Relaxed surfaces of Cd2Sb2O7 (Fd-3m)

Miller indices refer to the conventional cell with roughly a = 10.2 Å. A slab's termination, or an adsorbate's site, needn't be the most stable one. Unless it was free, the lattice is the bulk crystal's, which may come from another functional.

A (211) slab (20 Cd, 70 O and 20 Sb atoms), relaxed in r2SCAN+rVV10:
110
Lattice="7.2614 0 0 0 17.7868 0 0 0 24.861" pbc="T T F"
O 5.431 13.937 6.942
O 3.407 6.006 7.03
O 0.78 6.969 6.994
Sb 7.107 8.671 7.097
O 0.403 2.436 7.387
Cd 1.853 0.877 7.479
O 3.036 2.661 7.464
O 5.551 7.946 7.918
Sb 1.913 5.905 8.154
Cd 5.228 5.825 8.347
O 1.755 12.667 8.45
O 1.797 16.825 8.395
Cd 1.765 14.746 8.478
Sb 5.409 14.911 8.464
O 5.424 16.783 8.603
O 5.391 3.518 8.699
O 0.357 4.899 8.796
O 0.393 9.46 8.86
O 3.273 9.479 9.035
Sb 7.231 2.96 9.191
Sb 3.583 2.952 9.293
Cd 3.491 11.735 9.32
O 3.127 4.882 9.367
Cd 0.018 11.846 9.386
O 3.927 1.032 9.559
O 6.872 1.061 9.621
O 3.932 14.352 9.563
O 6.86 14.37 9.596
O 1.742 7.049 9.709
O 1.755 2.501 9.957
Cd 5.281 8.88 10.033
Sb 1.827 8.947 10.158
O 5.412 11.192 10.234
Sb 5.404 0.031 10.317
O 5.404 6.647 10.421
Cd 1.739 17.753 10.438
O 1.711 10.836 10.781
O 1.76 15.24 10.888
O 6.865 3.466 11.116
O 3.987 3.332 11.191
O 3.985 16.708 11.15
O 6.815 16.707 11.194
Cd 7.251 5.925 11.314
Cd 3.621 5.882 11.439
O 0.339 8.478 11.434
O 3.184 8.389 11.528
Sb 3.581 14.83 11.502
O 0.296 12.912 11.647
Sb 7.214 14.836 11.556
O 3.219 12.909 11.653
O 5.413 1.025 12.026
O 5.39 14.344 12.075
Cd 1.789 2.964 12.43
Sb 5.459 2.964 12.43
O 1.769 5.215 12.37
Sb 1.755 11.858 12.43
Cd 5.387 11.858 12.43
O 1.769 0.714 12.491
O 5.413 4.904 12.835
O 5.39 9.371 12.786
O 0.296 10.803 13.214
O 3.219 10.807 13.208
Sb 7.214 8.88 13.305
O 3.184 15.327 13.333
Cd 3.621 0.047 13.422
Sb 3.581 8.886 13.359
O 0.339 15.237 13.427
Cd 7.251 0.004 13.547
O 6.865 2.463 13.744
O 3.987 2.597 13.67
O 3.985 7.007 13.711
O 6.815 7.009 13.667
O 1.76 8.475 13.973
O 1.711 12.88 14.08
Cd 1.739 5.962 14.423
O 5.404 17.069 14.44
Sb 5.404 5.898 14.544
O 5.412 12.524 14.627
Sb 1.827 14.769 14.703
Cd 5.281 14.835 14.828
O 1.755 3.428 14.904
O 6.872 4.868 15.24
O 1.742 16.667 15.152
O 3.927 4.897 15.302
O 6.86 9.345 15.265
O 3.932 9.364 15.298
O 3.127 1.047 15.494
Cd 0.018 11.87 15.475
Cd 3.491 11.981 15.541
Sb 3.583 2.977 15.568
Sb 7.231 2.969 15.67
O 3.273 14.237 15.826
O 0.393 14.256 16.001
O 0.357 1.03 16.065
O 5.391 2.411 16.162
O 5.424 6.933 16.258
Sb 5.409 8.805 16.397
Cd 1.765 8.969 16.383
O 1.755 11.049 16.411
Cd 5.228 0.104 16.514
O 1.797 6.89 16.466
Sb 1.913 0.024 16.707
O 5.551 15.769 16.943
O 3.036 3.268 17.397
Cd 1.853 5.052 17.382
O 0.403 3.493 17.474
Sb 7.107 15.045 17.764
O 3.407 17.709 17.831
O 5.431 9.779 17.919
O 0.78 16.747 17.867

A (110) slab (12 Cd, 42 O and 12 Sb atoms), relaxed in r2SCAN+rVV10 with the first 22 atoms held:
66
Lattice="7.2614 0 0 0 10.2692 0 0 0 23.8321" pbc="T T F"
Cd 0 0 10.821
Cd 3.631 0 10.821
O 1.815 1.284 10.821
O 5.446 1.814 10.821
O 1.815 4.382 10.821
Sb 0 5.135 10.821
Sb 3.631 5.135 10.821
O 5.446 5.887 10.821
O 1.815 8.455 10.821
O 5.446 8.986 10.821
O 4.006 3.851 12.261
O 6.886 3.851 12.261
O 0.375 6.418 12.261
O 3.255 6.418 12.261
Cd 1.815 2.567 12.636
Sb 5.446 2.567 12.636
Sb 1.815 7.702 12.636
Cd 5.446 7.702 12.636
O 4.006 1.284 13.011
O 6.886 1.284 13.011
O 0.375 8.986 13.011
O 3.255 8.986 13.011
O 1.815 0.406 6.525
O 5.446 9.863 6.525
Sb 0 0 7.177
Sb 3.631 0 7.177
O 5.446 3.389 7.183
O 1.815 6.88 7.183
Cd 0 5.135 7.326
Cd 3.631 5.135 7.326
O 1.815 3.967 7.365
O 5.446 6.302 7.365
O 3.97 1.295 8.563
O 6.923 1.295 8.563
O 0.339 8.974 8.563
O 3.292 8.974 8.563
Sb 5.446 2.63 8.943
Sb 1.815 7.64 8.943
Cd 1.815 2.672 9.117
Cd 5.446 7.597 9.117
O 3.971 3.827 9.419
O 6.922 3.827 9.419
O 0.34 6.442 9.419
O 3.291 6.442 9.419
O 5.446 3.391 14.402
O 1.815 3.927 14.369
O 5.446 6.343 14.369
O 1.815 6.878 14.402
Sb 0 0 14.508
Sb 3.631 0 14.508
O 1.815 0.811 14.478
O 5.446 9.459 14.478
Cd 0 5.135 14.631
Cd 3.631 5.135 14.631
O 4.048 1.28 15.929
O 6.844 1.28 15.929
O 0.417 8.989 15.929
O 3.214 8.989 15.929
Sb 5.446 2.672 16.192
Cd 1.815 2.752 16.182
Cd 5.446 7.517 16.182
Sb 1.815 7.598 16.192
O 3.916 3.711 16.723
O 6.977 3.711 16.723
O 0.285 6.558 16.723
O 3.346 6.558 16.723

A (210) slab (20 Cd, 70 O and 20 Sb atoms), relaxed in r2SCAN+rVV10 with the first 43 atoms held:
110
Lattice="10.2692 0 0 -5.1346 11.4813 0 0 0 26.198" pbc="T T F"
O 1.284 4.692 10.971
O -4.382 10.907 11.208
O -1.284 10.907 11.208
O 1.814 10.907 11.208
O 6.418 5.641 11.446
O 3.851 4.929 11.683
Sb 2.567 3.444 11.783
Cd 7.702 3.444 11.783
Cd 0 9.185 11.783
Sb 5.135 9.185 11.783
O 1.284 1.96 11.882
O 8.986 1.247 12.119
O -1.814 7.463 12.357
O 1.284 7.463 12.357
O 4.382 7.463 12.357
O 3.851 2.197 12.594
O 6.418 1.485 12.831
Cd 2.567 0 12.931
Sb 7.702 0 12.931
Cd 0 5.741 12.931
Sb 5.135 5.741 12.931
O 3.851 9.996 13.03
O -3.851 9.284 13.267
O -1.284 4.018 13.505
O 1.814 4.018 13.505
O 5.887 4.018 13.505
O 1.284 10.234 13.742
O -1.284 9.522 13.979
Cd 0 2.296 14.079
Sb 5.135 2.296 14.079
Sb -2.567 8.037 14.079
Cd 2.567 8.037 14.079
O 6.418 6.552 14.178
O 3.851 5.84 14.415
O 1.284 0.574 14.653
O 4.382 0.574 14.653
O 8.455 0.574 14.653
O -1.284 6.789 14.89
O 1.284 6.077 15.128
Sb 2.567 4.593 15.227
Cd 7.702 4.593 15.227
Sb 0 10.333 15.227
Cd 5.135 10.333 15.227
O -0.362 8.623 6.718
O 3.699 1.805 7.193
Cd 5.136 10.951 7.597
O 3.339 9.769 7.732
O -3.691 9.518 7.955
O 1.266 3.77 8.142
O -1.486 4.193 8.105
Sb 2.506 2.392 8.409
Sb 0.016 7.99 8.355
Cd 5.213 7.953 8.534
Cd 7.695 2.34 8.615
O 6.502 0.371 8.736
O 0.704 6.271 8.794
O 6.893 6.365 8.899
O 1.352 0.984 9.09
O 3.945 6.354 9.062
O 9.08 0.422 9.323
Sb -0.097 4.551 9.375
Sb 2.527 10.429 9.353
O 1.253 8.898 9.521
Cd 5.261 4.761 9.576
Cd -2.572 10.234 9.618
O -1.296 8.188 9.772
O 3.39 2.826 10.057
O -0.694 2.867 10.212
O 6.309 2.984 10.161
O 3.841 9.175 10.31
Cd 5.249 1.081 10.597
Sb -2.576 6.861 10.578
Cd 2.55 6.878 10.644
O 6.467 8.409 10.62
Sb 0.021 1.14 10.663
O -1.23 5.448 10.736
O 3.843 3.116 15.294
O 6.452 2.369 15.512
O 0.79 8.596 15.703
O 3.961 8.526 15.776
O -3.392 8.614 15.774
O 1.318 3.423 16.208
O 9.086 2.592 16.26
Cd 2.512 1.22 16.398
Sb 7.724 1.153 16.44
Cd 5.202 6.815 16.37
Sb 0.042 6.922 16.365
O 1.354 11.045 16.455
O -1.326 10.341 16.721
O 6.381 5.07 16.918
O -0.703 5.227 16.878
O 3.414 5.241 16.931
Cd 2.513 9.236 17.169
O 3.871 11.22 17.262
Cd 5.392 3.201 17.505
Sb -2.593 9.054 17.469
Sb -0.102 3.498 17.68
O -1.141 7.74 17.68
O -3.708 10.664 17.736
O 1.487 7.187 17.789
O 3.723 2.045 17.941
O 7.073 1.793 18.099
O 0.624 1.744 18.222
Cd -2.482 5.766 18.445
O 6.631 7.817 18.453
Sb 2.514 5.721 18.56
Sb 10.25 0.025 18.793
O 1.226 4.403 18.912
O -1.466 3.871 18.972
O 3.76 6.404 19.677

A (211) slab (32 Cd, 112 O and 32 Sb atoms), relaxed in r2SCAN+rVV10 with the first 60 atoms held:
176
Lattice="7.2614 0 0 0 17.7868 0 0 0 31.1495" pbc="T T F"
O 5.446 4.881 12.864
O 5.446 9.328 12.864
O 0.375 10.81 13.262
O 3.255 10.81 13.262
O 0.375 15.257 13.262
O 3.255 15.257 13.262
Cd 0 0 13.479
Cd 3.631 0 13.479
Sb 0 8.893 13.479
Sb 3.631 8.893 13.479
O 4.006 2.53 13.695
O 6.886 2.53 13.695
O 4.006 6.976 13.695
O 6.886 6.976 13.695
O 1.815 8.459 14.093
O 1.815 12.905 14.093
Cd 1.815 5.929 14.527
Sb 5.446 5.929 14.527
O 5.446 12.599 14.527
Sb 1.815 14.822 14.527
Cd 5.446 14.822 14.527
O 5.446 17.046 14.527
O 1.815 3.399 14.96
O 1.815 16.739 14.96
O 4.006 4.881 15.358
O 6.886 4.881 15.358
O 4.006 9.328 15.358
O 6.886 9.328 15.358
Sb 0 2.964 15.575
Sb 3.631 2.964 15.575
Cd 0 11.858 15.575
Cd 3.631 11.858 15.575
O 0.375 1.048 15.791
O 3.255 1.048 15.791
O 0.375 14.388 15.791
O 3.255 14.388 15.791
O 5.446 2.53 16.189
O 5.446 6.976 16.189
Sb 1.815 0 16.623
Cd 5.446 0 16.623
O 1.815 6.67 16.623
Cd 1.815 8.893 16.623
Sb 5.446 8.893 16.623
O 1.815 11.117 16.623
O 5.446 10.81 17.056
O 5.446 15.257 17.056
O 0.375 3.399 17.454
O 3.255 3.399 17.454
O 0.375 16.739 17.454
O 3.255 16.739 17.454
Cd 0 5.929 17.671
Cd 3.631 5.929 17.671
Sb 0 14.822 17.671
Sb 3.631 14.822 17.671
O 4.006 8.459 17.888
O 6.886 8.459 17.888
O 4.006 12.905 17.888
O 6.886 12.905 17.888
O 1.815 1.048 18.286
O 1.815 14.388 18.286
O 5.447 14.06 6.784
O 3.428 6.04 7.088
O 0.818 7.024 7.055
Sb 7.125 8.708 7.185
O 0.41 2.458 7.368
Cd 1.835 0.877 7.452
O 3.043 2.653 7.453
O 5.567 7.962 7.981
Sb 1.93 5.934 8.206
O 1.819 16.809 8.346
Cd 5.25 5.842 8.396
O 1.795 12.634 8.437
Cd 1.814 14.719 8.381
Sb 5.435 14.94 8.358
O 5.433 16.804 8.559
O 5.39 3.53 8.695
O 0.362 4.915 8.787
O 0.406 9.435 8.969
O 3.282 9.421 9.109
Sb 7.235 2.977 9.172
Sb 3.586 2.956 9.278
Cd 3.513 11.679 9.328
O 3.133 4.88 9.4
Cd 0.07 11.801 9.4
O 3.987 14.325 9.469
O 6.889 14.337 9.473
O 3.934 1.038 9.564
O 6.88 1.074 9.585
O 1.754 7.024 9.809
O 1.758 2.507 9.941
Cd 5.306 8.865 10.133
Sb 5.425 0.034 10.286
Sb 1.848 8.926 10.274
O 5.446 11.171 10.252
Cd 1.785 17.754 10.404
O 5.428 6.638 10.478
O 1.753 10.835 10.814
O 1.809 15.22 10.792
O 6.858 3.476 11.095
O 4.021 16.686 11.108
O 6.857 16.692 11.092
O 3.975 3.315 11.2
Cd 0.025 5.954 11.394
Sb 3.626 14.799 11.398
Sb 7.252 14.813 11.402
Cd 3.614 5.906 11.479
O 3.228 8.416 11.625
O 0.393 8.484 11.574
O 0.354 12.91 11.63
O 3.26 12.892 11.611
O 5.462 1.007 12.015
O 5.44 14.349 11.972
Cd 1.807 2.947 12.377
Sb 5.457 2.952 12.403
Cd 5.443 11.814 12.43
O 1.811 0.709 12.462
O 1.794 5.185 12.45
Sb 1.81 11.857 12.453
O 5.425 0.744 18.699
Sb 1.827 2.977 18.747
O 5.442 5.22 18.687
Cd 1.812 11.901 18.719
Sb 5.441 11.858 18.697
Cd 5.438 2.982 18.773
O 1.831 4.922 19.135
O 1.809 9.366 19.177
O 3.985 10.806 19.519
O 6.891 10.824 19.538
O 6.859 15.3 19.525
O 4.024 15.232 19.575
Cd 7.245 0.023 19.671
Sb 3.621 8.902 19.748
Sb 7.256 8.916 19.752
Cd 3.656 17.761 19.755
O 0.345 2.614 19.949
O 0.391 7.03 20.041
O 3.227 2.453 20.055
O 3.226 7.024 20.058
O 5.384 12.881 20.336
O 5.44 8.496 20.358
Cd 5.416 5.962 20.746
O 1.797 17.078 20.672
Sb 1.794 5.895 20.864
O 1.815 12.544 20.897
Sb 5.479 14.79 20.875
Cd 1.675 14.851 21.016
O 5.388 3.422 21.209
O 5.385 16.692 21.34
O 0.304 4.891 21.586
O 3.25 4.855 21.565
O 6.763 1.049 21.749
O 0.356 9.391 21.68
O 3.258 9.379 21.676
Cd 3.701 11.915 21.749
Cd 7.143 12.037 21.821
Sb 7.216 2.973 21.872
Sb 3.604 2.952 21.977
O 6.913 14.294 22.041
O 4.037 14.281 22.18
O 3.993 1.014 22.363
O 1.76 2.399 22.454
O 1.802 6.912 22.591
O 5.425 11.081 22.712
Cd 1.62 0.087 22.754
O 5.45 6.907 22.804
Sb 1.805 8.776 22.792
Cd 5.445 8.996 22.769
Sb 5.561 17.782 22.943
O 1.937 15.754 23.169
O 6.674 3.275 23.696
Cd 5.465 5.052 23.698
O 4.04 3.471 23.782
Sb 3.494 15.007 23.964
O 4.449 16.691 24.094
O 7.058 17.675 24.062
O 1.816 9.656 24.366
